Relaxed surfaces of Al2IrO6 (P-31c)

Miller indices refer to the conventional cell with roughly a = 4.8 Å, c = 8.4 Å. A slab's termination, or an adsorbate's site, needn't be the most stable one. Unless it was free, the lattice is the bulk crystal's, which may come from another functional.

A (0001) slab (16 Al, 8 Ir and 48 O atoms), relaxed in r2SCAN:
72
Lattice="4.8294 0 0 0 8.3483 0 0 0 31.1089" pbc="T T F"
O 1.527 2.733 8.143
O 3.96 1.519 8.18
O 4.092 4.141 8.165
O 1.631 5.665 8.166
O 3.917 6.883 8.198
O 1.755 8.294 8.159
Al 2.412 4.155 8.805
Ir 2.409 1.309 9.113
Al 0.007 2.761 9.244
Ir 4.823 5.651 9.15
Al 2.396 6.973 9.327
O 0.954 4.152 10.141
O 0.757 1.38 10.215
O 3.176 2.922 10.157
O 3.121 5.469 10.186
O 0.809 7.022 10.255
O 3.234 8.312 10.268
Al 4.827 0.03 11.313
Al 2.415 4.152 11.477
O 1.614 0.034 12.425
O 3.993 1.393 12.422
O 1.632 2.752 12.432
O 4.042 4.212 12.429
O 1.573 5.552 12.433
O 4.038 6.938 12.41
Al 2.415 1.392 13.447
Ir 2.413 6.964 13.447
Ir 4.824 2.778 13.471
Al 4.824 5.576 13.453
O 3.211 0.034 14.476
O 0.829 1.376 14.48
O 3.191 2.767 14.488
O 0.795 4.207 14.484
O 3.241 5.56 14.477
O 0.774 6.939 14.479
Al 4.827 8.332 15.547
Al 2.409 4.189 15.561
O 4.045 1.406 16.621
O 1.578 2.797 16.628
O 4.025 4.139 16.632
O 1.632 5.582 16.629
O 3.995 6.961 16.631
O 1.611 8.314 16.625
Ir 2.411 1.395 17.638
Al 4.821 2.781 17.661
Ir 4.823 5.557 17.662
Al 2.412 6.945 17.656
O 0.774 1.421 18.676
O 3.242 2.779 18.687
O 0.792 4.139 18.683
O 3.198 5.583 18.699
O 0.834 6.969 18.676
O 3.194 8.309 18.68
Al 4.821 0.021 19.631
Al 2.409 4.142 19.796
O 4.002 4.209 20.84
O 1.649 2.793 20.894
O 1.597 5.499 20.853
O 4.115 7.052 20.922
O 1.453 0.021 20.967
O 4.06 1.251 20.952
Al 0.011 5.548 21.782
Al 2.399 1.411 21.864
Ir 4.827 2.863 21.996
Ir 2.413 6.87 21.958
Al 4.824 0.018 22.304
O 3.144 0.031 22.944
O 3.276 2.654 22.929
O 0.651 4.227 22.95
O 3.319 5.638 22.91
O 0.776 6.856 22.943
O 0.88 1.439 22.966

A (0001) slab (16 Al, 8 Ir and 48 O atoms), relaxed in r2SCAN with the first 36 atoms held:
72
Lattice="4.8294 0 0 0 8.3483 0 0 0 30.0392" pbc="T T F"
O 4.045 1.408 11.357
O 1.579 2.792 11.362
O 4.028 4.14 11.361
O 1.63 5.583 11.357
O 3.993 6.966 11.362
O 1.614 8.314 11.361
Ir 2.41 1.39 12.386
Al 4.825 2.777 12.386
Ir 4.825 5.565 12.386
Al 2.41 6.951 12.386
O 0.776 1.408 13.415
O 3.242 2.792 13.41
O 0.792 4.14 13.412
O 3.19 5.583 13.415
O 0.827 6.966 13.41
O 3.207 8.314 13.412
Al 4.824 0 14.485
Al 2.409 4.174 14.485
O 1.612 0.034 15.558
O 3.991 1.382 15.56
O 1.628 2.766 15.554
O 4.027 4.208 15.558
O 1.577 5.556 15.56
O 4.043 6.94 15.554
Al 2.409 1.397 16.583
Ir 4.823 2.784 16.583
Al 4.823 5.571 16.583
Ir 2.409 6.958 16.583
O 3.205 0.034 17.609
O 0.826 1.382 17.607
O 3.189 2.766 17.612
O 0.791 4.208 17.609
O 3.24 5.556 17.607
O 0.774 6.94 17.612
Al 4.822 0 18.682
Al 2.408 4.174 18.682
O 1.776 0.052 7.148
O 4.191 4.227 7.148
O 3.894 1.544 7.151
O 1.558 2.636 7.175
O 1.48 5.718 7.151
O 3.972 6.81 7.175
Ir 0.002 2.789 8.05
Ir 2.417 6.963 8.05
Al 2.407 1.389 8.316
Al 4.822 5.564 8.316
O 0.786 1.349 9.19
O 3.198 2.814 9.191
O 0.812 4.168 9.202
O 3.201 5.523 9.19
O 0.784 6.988 9.191
O 3.227 8.342 9.202
Al 4.827 0.003 10.258
Al 2.412 4.178 10.258
O 4.162 1.302 19.945
O 1.609 2.946 19.941
O 3.869 4.099 19.945
O 1.747 5.476 19.945
O 4.023 7.12 19.941
O 1.454 8.273 19.945
Ir 2.409 1.392 20.916
Al 4.824 2.782 20.926
Ir 4.823 5.566 20.916
Al 2.409 6.956 20.926
Al 4.824 0.004 21.352
Al 2.409 4.178 21.352
O 0.788 1.472 21.979
O 3.287 2.755 21.972
O 0.737 4.128 21.973
O 3.202 5.646 21.979
O 0.873 6.929 21.972
O 3.152 8.302 21.973

A (10-13) slab (40 Al, 20 Ir and 120 O atoms), relaxed in r2SCAN:
180
Lattice="9.6445 0 0 -2.3881 15.0936 0 0 0 27.2724" pbc="T T F"
O -1.122 11.497 7.203
O 3.66 11.566 7.234
O 1.838 2.662 7.411
O 6.665 2.658 7.413
O 6.093 10.349 7.446
O 1.491 10.09 7.733
Al 2.153 11.69 8.13
Al 7.04 11.72 8.094
O 4.107 1.641 8.308
O 8.932 1.641 8.314
O 3.99 8.883 8.542
O 0.746 12.617 8.536
O -0.755 8.865 8.617
Ir -0.241 10.585 8.639
Ir 4.683 10.674 8.568
O 5.585 12.622 8.556
O 1.699 0.556 9.035
O 6.519 0.557 9.04
Ir 2.567 2.446 8.955
Ir 7.392 2.447 8.959
Al 2.257 9.121 9.095
O 3.36 4.045 9.291
O 8.181 4.046 9.297
O 1.496 7.521 9.393
Al 0.205 14.123 9.36
Al 5.026 14.134 9.378
O 6.309 7.425 9.486
O 3.001 11.053 9.616
O 7.813 11.189 9.603
O 6.664 14.61 9.843
Al 0.133 1.254 9.906
Al 4.952 1.259 9.899
O 0.849 2.974 9.895
O 5.672 2.976 9.894
O 1.836 14.613 9.85
O -0.791 6.394 10.186
O 4.027 6.409 10.173
Al 4.818 8.217 10.229
O 0.898 9.835 10.248
O 5.607 9.936 10.176
Al -0.047 8.143 10.285
Al -0.027 4.583 10.357
Al 4.796 4.575 10.354
O 3.277 1.763 10.725
O 8.099 1.761 10.73
O -0.713 13.389 10.716
O 4.098 13.377 10.708
O 3.167 8.813 10.9
Ir 7.19 6.983 11.034
O 1.591 5.182 11.071
O 6.406 5.206 11.069
Ir 2.394 6.946 11.07
O 8.038 8.759 11.068
Al 7.182 10.488 11.211
Al 2.375 10.579 11.365
O 1.597 12.288 11.448
O 6.424 12.281 11.441
O 0.859 0.666 11.56
O 5.685 0.674 11.56
Ir 2.479 14.029 11.585
Ir 7.301 14.012 11.579
O 3.965 4.088 11.886
O 8.78 4.098 11.896
O 0.785 7.57 11.912
O 5.569 7.619 11.9
O -0.793 11.113 12.136
O 4.024 11.133 12.147
Al 0.041 12.811 12.312
Al 4.871 12.816 12.31
Al 2.465 1.295 12.372
Al 7.295 1.297 12.384
O 0.831 14.568 12.366
O 5.652 14.565 12.358
O 1.622 2.992 12.613
O 6.459 3.005 12.621
Al 2.406 4.707 12.702
Al 7.229 4.732 12.719
O 3.228 6.375 12.744
O 8.038 6.404 12.727
O 1.633 9.902 12.947
O 6.443 9.898 12.914
O -1.547 13.373 13.182
O 3.275 13.382 13.182
O 4.024 1.777 13.37
O 8.84 1.773 13.376
Ir 0.005 3.532 13.511
Ir 4.841 3.532 13.512
O 0.84 5.268 13.573
O 5.651 5.278 13.562
Al -0.002 6.997 13.643
Al 4.825 7.019 13.634
O -0.828 8.738 13.715
O 3.984 8.748 13.703
Ir -0.018 10.484 13.765
Ir 4.818 10.484 13.766
O 0.799 12.239 13.906
O 5.628 12.243 13.9
O 1.549 0.634 14.095
O 6.37 0.643 14.094
O 3.191 4.114 14.329
O 8.025 4.118 14.362
O 1.596 7.641 14.533
O 6.43 7.612 14.55
Al 2.418 9.309 14.575
Al 7.239 9.284 14.557
O -1.635 11.011 14.655
O 3.201 11.024 14.664
Al 2.358 12.721 14.905
Al 7.173 12.718 14.893
O 1.604 14.541 14.911
O 6.428 14.545 14.918
Al -0.047 1.2 14.967
Al 4.782 1.205 14.964
O 0.799 2.883 15.129
O 5.616 2.903 15.14
O -0.746 6.396 15.377
O 4.038 6.446 15.364
O 0.858 9.927 15.39
O 5.688 9.917 15.381
Ir 7.166 0.004 15.698
O -0.861 13.342 15.716
O 3.964 13.349 15.716
Ir -0.044 15.08 15.691
O 3.227 1.728 15.829
O 8.044 1.734 15.836
Al 2.448 3.437 15.911
Al 7.286 3.528 16.065
O 6.43 5.256 16.208
Ir 7.278 7.032 16.242
Ir 2.429 7.07 16.207
O 3.232 8.834 16.206
O 8.062 8.809 16.207
O 1.656 5.203 16.376
O 6.369 12.255 16.547
O 0.726 0.638 16.568
O 5.537 0.627 16.56
O 1.547 12.252 16.551
Al 0.027 9.441 16.922
Al 4.85 9.433 16.92
O 3.926 4.181 17.029
Al 0.005 5.799 17.048
Al 4.871 5.873 16.992
O 8.861 4.08 17.101
O 0.796 7.607 17.103
O 5.615 7.622 17.09
O -0.849 11.039 17.383
O 3.975 11.042 17.381
Al -0.128 12.757 17.377
Al 4.69 12.762 17.371
O 0.599 14.496 17.426
O 5.416 14.5 17.434
O 6.655 2.827 17.673
O 1.823 2.963 17.661
O 8.159 6.591 17.791
O 3.327 6.495 17.883
Al 2.231 14.987 17.916
Al 7.054 14.975 17.898
O 1.464 9.97 17.986
O 6.287 9.97 17.979
Al 2.566 4.895 18.181
O -1.696 13.459 18.237
O 3.124 13.46 18.241
Ir 2.257 11.57 18.321
Ir 7.076 11.568 18.317
Ir 5.065 3.431 18.637
O 4.077 1.399 18.741
O 8.883 1.394 18.721
Ir 0.14 3.342 18.708
O 0.833 5.133 18.734
O 5.578 5.151 18.66
O 0.717 12.375 18.968
O 5.536 12.374 18.963
Al 2.671 2.326 19.146
Al 7.427 2.296 19.182
O 3.333 3.926 19.543
O 8.375 3.667 19.83
O 2.985 11.354 19.866
O 7.803 11.358 19.864
O 1.163 2.449 20.042
O 5.946 2.519 20.074

A (10-12) slab (16 Al, 8 Ir and 48 O atoms), relaxed in r2SCAN:
72
Lattice="4.8294 0 0 0.0035 11.839 0 0 0 27.6531" pbc="T T F"
O 4.277 2.595 7.058
O 1.701 3.4 8.171
O 3.711 8.907 8.198
O 0.94 0.852 8.595
Ir 0.162 2.494 8.626
O 1.503 10.177 8.952
O 4.138 4.336 9.087
Al 2.214 8.548 9.085
O 0.802 7.478 9.252
O 3.264 1.761 9.42
Al 2.33 0.076 9.548
Al 0.214 5.782 9.738
Ir 4.686 9.335 9.745
Al 2.561 3.461 9.809
O 1.832 5.172 10.096
O 3.913 11.099 10.083
O 0.867 2.762 10.485
O 3.071 8.553 10.625
O 1.503 0.202 11.138
O 4.123 6.163 11.215
O 3.287 3.651 11.532
O 0.729 9.585 11.466
Al 4.776 11.276 11.789
Ir 2.484 5.364 11.928
O 4.016 1.135 12.052
Al 0.044 2.862 12.209
O 1.606 7.081 12.17
Al 2.389 8.816 12.343
O 3.215 10.549 12.549
O 0.828 4.647 12.578
Ir 2.392 0.425 12.846
Al 0.051 6.356 12.902
O 1.593 2.173 13.078
O 4.044 8.046 13.106
O 0.763 11.514 13.539
O 3.273 5.635 13.631
O 3.966 3.132 14.023
O 1.65 9.092 14.115
O 3.196 0.721 14.548
O 0.817 6.594 14.576
Al 2.359 2.411 14.752
Ir 0.018 8.343 14.808
O 1.582 4.121 15.076
O 4.028 10.057 15.105
Al 0.025 11.79 15.311
Al 2.366 5.905 15.445
O 0.804 1.686 15.484
O 3.224 7.632 15.602
Ir 4.756 3.403 15.726
Al 2.467 9.33 15.864
O 3.952 5.116 16.122
O 1.684 11.021 16.188
O 3.116 2.604 16.439
O 0.908 8.565 16.516
O 4.168 0.214 17.029
O 1.543 6.005 17.169
O 0.578 3.595 17.558
O 3.33 9.506 17.57
Al 4.678 5.306 17.845
Al 2.195 2.985 17.916
Ir 2.557 11.27 17.909
Al 0.08 8.69 18.106
O 3.975 7.006 18.234
O 1.608 1.289 18.402
Al 0.196 0.219 18.569
O 3.101 4.431 18.567
O 0.91 10.429 18.702
Ir 2.248 6.273 19.028
O 1.47 7.915 19.059
O 0.709 5.366 19.483
O 3.531 11.698 19.456
O 2.962 6.172 20.596

A (2-1-14) slab (32 Al, 16 Ir and 96 O atoms), relaxed in r2SCAN:
144
Lattice="8.3483 0 0 0 12.7994 0 0 0 28.0423" pbc="T T F"
O 6.33 5.711 6.812
O 2.018 12.111 6.812
O 7.812 0.179 7.433
O 0.536 6.579 7.433
O 1.287 1.635 8.21
Ir 7.133 6.204 8.218
O 7.061 8.035 8.21
Ir 1.216 12.604 8.218
O 7.157 4.035 8.607
O 1.584 4.159 8.574
O 1.191 10.435 8.607
O 6.764 10.559 8.574
Al 1.424 5.919 8.748
Al 6.924 12.319 8.748
Al 0.251 3.001 8.761
O 4.315 3.895 8.77
Al 8.097 9.401 8.761
O 4.033 10.295 8.77
O 5.621 6.044 9.509
O 2.727 12.444 9.509
O 2.969 6.117 9.553
O 5.38 12.517 9.553
O 8.346 6.046 9.819
O 0.002 12.446 9.819
Al 5.789 4.166 9.86
Al 2.56 10.566 9.86
Ir 2.984 4.104 10.009
Ir 5.365 10.504 10.009
Al 4.107 0.859 10.23
O 5.622 2.242 10.229
Al 4.242 7.259 10.23
O 2.727 8.642 10.229
O 0.078 2.241 10.376
O 2.834 2.197 10.354
O 5.515 8.597 10.354
O 8.27 8.64 10.376
O 1.465 4.205 11.278
O 4.334 4.205 11.33
O 6.98 4.225 11.295
O 1.369 10.625 11.295
O 4.015 10.605 11.33
O 6.883 10.605 11.278
Ir 6.954 2.319 11.642
Al 0.01 5.516 11.642
Ir 1.395 8.719 11.642
Al 8.338 11.916 11.642
Al 1.44 2.354 11.656
Al 6.908 8.754 11.656
O 6.927 0.406 11.921
O 1.401 0.463 11.923
O 1.421 6.806 11.921
O 6.947 6.862 11.923
O 4.205 0.373 11.96
O 4.143 6.773 11.96
O 0.032 2.394 12.936
O 2.792 2.415 12.936
O 5.553 2.358 12.941
O 2.796 8.757 12.941
O 5.556 8.815 12.936
O 8.316 8.793 12.936
Al 5.56 0.484 13.229
Al 4.2 3.7 13.23
Al 2.788 6.884 13.229
Al 4.148 10.1 13.23
Ir 2.761 0.495 13.268
Ir 5.587 6.895 13.268
O 2.818 5.015 13.473
O 5.604 4.976 13.545
O 8.324 4.99 13.495
O 0.025 11.389 13.495
O 2.745 11.376 13.545
O 5.531 11.415 13.473
O 6.919 0.575 14.501
O 1.429 6.975 14.501
O 1.357 0.536 14.573
O 4.199 0.562 14.551
O 6.992 6.936 14.573
O 4.149 6.962 14.551
Al 8.322 1.852 14.816
Ir 1.413 5.057 14.778
Al 6.962 5.068 14.817
Al 0.026 8.251 14.816
Al 1.386 11.467 14.817
Ir 6.935 11.456 14.778
O 1.382 3.137 15.11
O 4.142 3.158 15.11
O 6.97 3.194 15.105
O 6.967 9.536 15.11
O 1.378 9.594 15.105
O 4.206 9.558 15.11
O 2.773 5.089 16.124
O 5.595 5.145 16.126
O 8.318 5.178 16.087
O 2.753 11.545 16.126
O 5.575 11.489 16.124
O 0.031 11.578 16.087
Al 4.164 0.036 16.404
Al 2.734 3.198 16.39
Ir 5.569 3.232 16.404
Al 4.185 6.435 16.404
Ir 2.779 9.632 16.404
Al 5.614 9.597 16.39
O 8.189 1.347 16.717
O 0.159 7.746 16.717
O 2.709 1.347 16.768
O 5.543 1.327 16.752
O 2.805 7.726 16.752
O 5.639 7.746 16.768
O 4.096 3.311 17.67
O 1.341 3.355 17.692
O 4.252 9.711 17.67
O 7.008 9.754 17.692
O 6.901 3.31 17.817
Al 0.068 4.693 17.817
O 1.447 9.709 17.817
Al 8.28 11.093 17.817
Ir 1.191 1.448 18.037
Ir 7.158 7.848 18.037
Al 6.734 1.386 18.187
O 4.172 5.906 18.228
Al 1.615 7.786 18.187
O 4.176 12.305 18.228
O 7.143 5.834 18.493
O 1.447 5.907 18.537
O 1.206 12.234 18.493
O 6.901 12.307 18.537
O 8.207 1.656 19.277
Al 3.923 2.55 19.285
Al 5.598 6.032 19.299
O 0.141 8.055 19.277
Al 4.425 8.95 19.285
Al 2.75 12.432 19.299
O 5.366 1.517 19.439
O 2.983 7.917 19.439
O 2.59 1.393 19.472
O 5.758 7.792 19.472
O 2.887 3.917 19.836
Ir 2.959 5.747 19.828
O 5.461 10.316 19.836
Ir 5.39 12.147 19.828
O 4.711 5.372 20.614
O 3.638 11.772 20.614
O 2.156 6.241 21.234
O 6.193 12.64 21.234
